Relaxed crystal structures

Ac3InN (Pm-3m), relaxed in r2SCAN:
{"group": "Pm-3m", "cell": {"a": 5.358}, "sites": [["Ac", "3c", 0, 0.5, 0.5], ["In", "1a", 0, 0, 0], ["N", "1b", 0.5, 0.5, 0.5]]}

La3InN (Pm-3m), relaxed in PBEsol:
{"group": "Pm-3m", "cell": {"a": 5.064}, "sites": [["La", "3c", 0, 0.5, 0.5], ["In", "1a", 0, 0, 0], ["N", "1b", 0.5, 0.5, 0.5]]}

Th3InN (Pm-3m), relaxed in r2SCAN:
{"group": "Pm-3m", "cell": {"a": 5.006}, "sites": [["Th", "3c", 0, 0.5, 0.5], ["In", "1a", 0, 0, 0], ["N", "1b", 0.5, 0.5, 0.5]]}

Ba3InN (Pm-3m), relaxed in r2SCAN:
{"group": "Pm-3m", "cell": {"a": 5.598}, "sites": [["Ba", "3c", 0, 0.5, 0.5], ["In", "1a", 0, 0, 0], ["N", "1b", 0.5, 0.5, 0.5]]}

Hf3InN (Pm-3m), relaxed in r2SCAN:
{"group": "Pm-3m", "cell": {"a": 4.452}, "sites": [["Hf", "3c", 0, 0.5, 0.5], ["In", "1a", 0, 0, 0], ["N", "1b", 0.5, 0.5, 0.5]]}
